Relaxed surfaces of PrNiP2 (I-4m2)

Miller indices refer to the conventional cell with roughly a = 3.9 Å, c = 9.0 Å. A slab's termination, or an adsorbate's site, needn't be the most stable one. Unless it was free, the lattice is the bulk crystal's, which may come from another functional.

A (111) slab with C added as an adsorbate (1 C, 12 Ni, 24 P and 12 Pr atoms), relaxed in RPBE with the first 27 atoms held:
49
Lattice="5.6563 0 0 0 19.4049 0 0 0 23.6761" pbc="T T F"
Pr 5.368 0.46 6.746
P 2.599 1.043 6.939
P 0.542 11.343 7.201
Ni 4.059 16.755 7.479
P 0.145 3.379 7.571
P 2.423 12.388 7.672
Pr 2.962 4.071 7.806
Pr 5.563 14.149 7.82
P 2.698 15.184 8.097
P 0.058 5.516 8.244
Ni 4.313 11.5 8.57
Ni 1.351 1.82 8.714
P 5.611 17.535 8.747
Pr 0.174 8.911 9.035
P 3.01 7.823 9.052
Pr 2.731 18.656 9.303
P 5.561 0.326 9.669
P 3.014 9.993 9.685
Ni 1.555 6.214 9.792
Ni 1.315 15.984 9.769
Ni 4.34 6.203 9.956
P 2.815 2.455 10.305
P 0.02 12.223 10.277
Pr 2.798 13.426 10.519
Pr 5.627 3.506 10.657
P 2.848 4.709 10.899
P 5.643 14.477 10.871
Ni 1.511 10.737 11.213
Ni 4.133 0.929 11.404
Ni 4.384 10.729 11.374
P 0.15 6.991 11.473
P 2.75 16.571 11.495
Pr 5.578 17.658 11.86
P 0.18 9.139 12.123
Pr 3.011 8.06 12.161
P 2.815 18.734 12.414
Ni 1.501 5.537 12.547
Ni 4.198 15.098 12.465
P 2.889 11.415 12.928
P 5.381 1.459 13.191
Pr 2.639 2.887 13.313
Pr 0.15 12.853 13.367
C 5.345 3.137 13.549
P 5.309 4.84 13.574
P 2.992 13.542 13.616
Ni 1.281 0.101 13.709
P 3.297 5.699 14.111
P 5.457 15.892 14.24
Pr 2.576 16.435 14.432

A (111) slab with C added as an adsorbate (1 C, 12 Ni, 24 P and 12 Pr atoms), relaxed in RPBE with the first 27 atoms held:
49
Lattice="5.6563 0 0 0 19.4049 0 0 0 23.6761" pbc="T T F"
Pr 5.368 0.46 6.746
P 2.599 1.043 6.939
P 0.542 11.343 7.201
Ni 4.059 16.755 7.479
P 0.145 3.379 7.571
P 2.423 12.388 7.672
Pr 2.962 4.071 7.806
Pr 5.563 14.149 7.82
P 2.698 15.184 8.097
P 0.058 5.516 8.244
Ni 4.313 11.5 8.57
Ni 1.351 1.82 8.714
P 5.611 17.535 8.747
Pr 0.174 8.911 9.035
P 3.01 7.823 9.052
Pr 2.731 18.656 9.303
P 5.561 0.326 9.669
P 3.014 9.993 9.685
Ni 1.555 6.214 9.792
Ni 1.315 15.984 9.769
Ni 4.34 6.203 9.956
P 2.815 2.455 10.305
P 0.02 12.223 10.277
Pr 2.798 13.426 10.519
Pr 5.627 3.506 10.657
P 2.848 4.709 10.899
P 5.643 14.477 10.871
Ni 1.49 10.726 11.213
Ni 4.156 0.956 11.39
Ni 4.394 10.72 11.378
P 0.134 6.947 11.501
P 2.749 16.595 11.506
Pr 5.579 17.678 11.877
Pr 2.957 8.082 12.091
P 0.159 9.111 12.138
P 2.817 18.783 12.417
Ni 4.188 15.104 12.467
Ni 1.443 5.448 12.565
P 2.884 11.41 12.916
P 5.57 1.647 13.056
Pr 2.77 2.834 13.32
Pr 0.137 12.853 13.37
P 2.976 13.544 13.601
Ni 1.303 0.146 13.712
P 0.093 4.08 13.85
C 4.333 4.938 14.114
P 5.443 15.881 14.238
P 2.924 5.809 14.272
Pr 2.554 16.472 14.432

A (111) slab with C added as an adsorbate (1 C, 12 Ni, 24 P and 12 Pr atoms), relaxed in RPBE with the first 27 atoms held:
49
Lattice="5.6563 0 0 0 19.4049 0 0 0 23.6761" pbc="T T F"
Pr 5.368 0.46 6.746
P 2.599 1.043 6.939
P 0.542 11.343 7.201
Ni 4.059 16.755 7.479
P 0.145 3.379 7.571
P 2.423 12.388 7.672
Pr 2.962 4.071 7.806
Pr 5.563 14.149 7.82
P 2.698 15.184 8.097
P 0.058 5.516 8.244
Ni 4.313 11.5 8.57
Ni 1.351 1.82 8.714
P 5.611 17.535 8.747
Pr 0.174 8.911 9.035
P 3.01 7.823 9.052
Pr 2.731 18.656 9.303
P 5.561 0.326 9.669
P 3.014 9.993 9.685
Ni 1.555 6.214 9.792
Ni 1.315 15.984 9.769
Ni 4.34 6.203 9.956
P 2.815 2.455 10.305
P 0.02 12.223 10.277
Pr 2.798 13.426 10.519
Pr 5.627 3.506 10.657
P 2.848 4.709 10.899
P 5.643 14.477 10.871
Ni 1.502 10.715 11.225
Ni 4.17 0.983 11.438
Ni 4.391 10.715 11.379
P 0.12 6.943 11.469
P 2.768 16.578 11.493
Pr 5.606 17.687 11.882
P 0.156 9.102 12.124
Pr 2.964 8.017 12.162
P 2.853 18.752 12.386
Ni 4.204 15.103 12.467
Ni 1.39 5.464 12.558
P 2.892 11.412 12.921
P 5.556 1.66 13.128
Pr 2.865 3.055 13.436
Pr 0.144 12.847 13.368
P 0.069 3.848 13.595
P 2.982 13.548 13.599
Ni 1.388 0.217 13.654
C 2.541 5.933 13.894
P 5.466 15.883 14.237
Pr 2.579 16.464 14.429
P 3.715 6.093 14.992

A (111) slab with CH3 added as an adsorbate (1 C, 3 H, 12 Ni, 24 P and 12 Pr atoms), relaxed in RPBE with the first 27 atoms held:
52
Lattice="5.6563 0 0 0 19.4049 0 0 0 23.6761" pbc="T T F"
Pr 5.368 0.46 6.746
P 2.599 1.043 6.939
P 0.542 11.343 7.201
Ni 4.059 16.755 7.479
P 0.145 3.379 7.571
P 2.423 12.388 7.672
Pr 2.962 4.071 7.806
Pr 5.563 14.149 7.82
P 2.698 15.184 8.097
P 0.058 5.516 8.244
Ni 4.313 11.5 8.57
Ni 1.351 1.82 8.714
P 5.611 17.535 8.747
Pr 0.174 8.911 9.035
P 3.01 7.823 9.052
Pr 2.731 18.656 9.303
P 5.561 0.326 9.669
P 3.014 9.993 9.685
Ni 1.555 6.214 9.792
Ni 1.315 15.984 9.769
Ni 4.34 6.203 9.956
P 2.815 2.455 10.305
P 0.02 12.223 10.277
Pr 2.798 13.426 10.519
Pr 5.627 3.506 10.657
P 2.848 4.709 10.899
P 5.643 14.477 10.871
Ni 1.506 10.723 11.22
Ni 4.166 0.971 11.434
Ni 4.383 10.719 11.381
P 0.147 6.925 11.502
P 2.761 16.582 11.494
Pr 5.591 17.68 11.875
P 0.164 9.109 12.117
Pr 2.967 8.021 12.164
P 2.843 18.761 12.402
Ni 4.199 15.103 12.466
Ni 1.388 5.43 12.555
P 2.888 11.419 12.925
P 5.542 1.696 13.14
Pr 2.818 2.973 13.428
Pr 0.139 12.849 13.368
P 5.647 3.913 13.541
P 2.978 13.554 13.602
Ni 1.336 0.201 13.651
P 2.901 5.899 14.183
P 5.459 15.884 14.238
Pr 2.574 16.473 14.428
C 2.049 6.24 15.84
H 1.402 7.127 15.773
H 1.426 5.394 16.163
H 2.82 6.429 16.602

A (111) slab with CH3 added as an adsorbate (1 C, 3 H, 12 Ni, 24 P and 12 Pr atoms), relaxed in RPBE with the first 27 atoms held:
52
Lattice="5.6563 0 0 0 19.4049 0 0 0 23.6761" pbc="T T F"
Pr 5.368 0.46 6.746
P 2.599 1.043 6.939
P 0.542 11.343 7.201
Ni 4.059 16.755 7.479
P 0.145 3.379 7.571
P 2.423 12.388 7.672
Pr 2.962 4.071 7.806
Pr 5.563 14.149 7.82
P 2.698 15.184 8.097
P 0.058 5.516 8.244
Ni 4.313 11.5 8.57
Ni 1.351 1.82 8.714
P 5.611 17.535 8.747
Pr 0.174 8.911 9.035
P 3.01 7.823 9.052
Pr 2.731 18.656 9.303
P 5.561 0.326 9.669
P 3.014 9.993 9.685
Ni 1.555 6.214 9.792
Ni 1.315 15.984 9.769
Ni 4.34 6.203 9.956
P 2.815 2.455 10.305
P 0.02 12.223 10.277
Pr 2.798 13.426 10.519
Pr 5.627 3.506 10.657
P 2.848 4.709 10.899
P 5.643 14.477 10.871
Ni 1.509 10.727 11.23
Ni 4.153 0.947 11.403
Ni 4.395 10.721 11.38
P 0.179 6.936 11.478
P 2.728 16.599 11.506
Pr 5.568 17.732 11.887
Pr 2.993 8.044 12.137
P 0.176 9.101 12.125
P 2.749 18.793 12.331
Ni 4.177 15.143 12.462
Ni 1.46 5.451 12.604
P 2.9 11.432 12.926
P 0.033 1.529 12.972
Pr 2.807 2.761 13.352
Pr 0.126 12.885 13.389
P 5.201 4.67 13.524
P 2.953 13.576 13.561
Ni 1.392 0.096 13.943
P 3.311 5.63 13.98
P 5.437 15.896 14.222
Pr 2.543 16.711 14.491
C 1.97 19.047 15.842
H 3.03 18.806 16.089
H 1.777 0.58 16.389
H 1.317 18.303 16.351

A (111) slab (12 Ni, 24 P and 12 Pr atoms), relaxed in RPBE with the first 27 atoms held:
48
Lattice="5.6563 0 0 0 19.4049 0 0 0 23.6761" pbc="T T F"
Pr 5.368 0.46 6.746
P 2.599 1.043 6.939
P 0.542 11.343 7.201
Ni 4.059 16.755 7.479
P 0.145 3.379 7.571
P 2.423 12.388 7.672
Pr 2.962 4.071 7.806
Pr 5.563 14.149 7.82
P 2.698 15.184 8.097
P 0.058 5.516 8.244
Ni 4.313 11.5 8.57
Ni 1.351 1.82 8.714
P 5.611 17.535 8.747
Pr 0.174 8.911 9.035
P 3.01 7.823 9.052
Pr 2.731 18.656 9.303
P 5.561 0.326 9.669
P 3.014 9.993 9.685
Ni 1.555 6.214 9.792
Ni 1.315 15.984 9.769
Ni 4.34 6.203 9.956
P 2.815 2.455 10.305
P 0.02 12.223 10.277
Pr 2.798 13.426 10.519
Pr 5.627 3.506 10.657
P 2.848 4.709 10.899
P 5.643 14.477 10.871
Ni 1.509 10.726 11.221
Ni 4.142 0.944 11.409
Ni 4.389 10.717 11.384
P 0.188 6.936 11.495
P 2.733 16.606 11.507
Pr 5.557 17.679 11.866
Pr 3.003 8.019 12.136
P 0.184 9.106 12.122
P 2.784 18.802 12.431
Ni 4.179 15.113 12.463
Ni 1.491 5.422 12.6
P 2.89 11.416 12.93
P 5.529 1.748 13.076
Pr 2.733 2.775 13.353
Pr 0.132 12.867 13.377
P 5.27 4.509 13.521
P 2.968 13.558 13.597
Ni 1.226 0.169 13.7
P 3.391 5.572 13.952
P 5.433 15.891 14.237
Pr 2.546 16.48 14.432
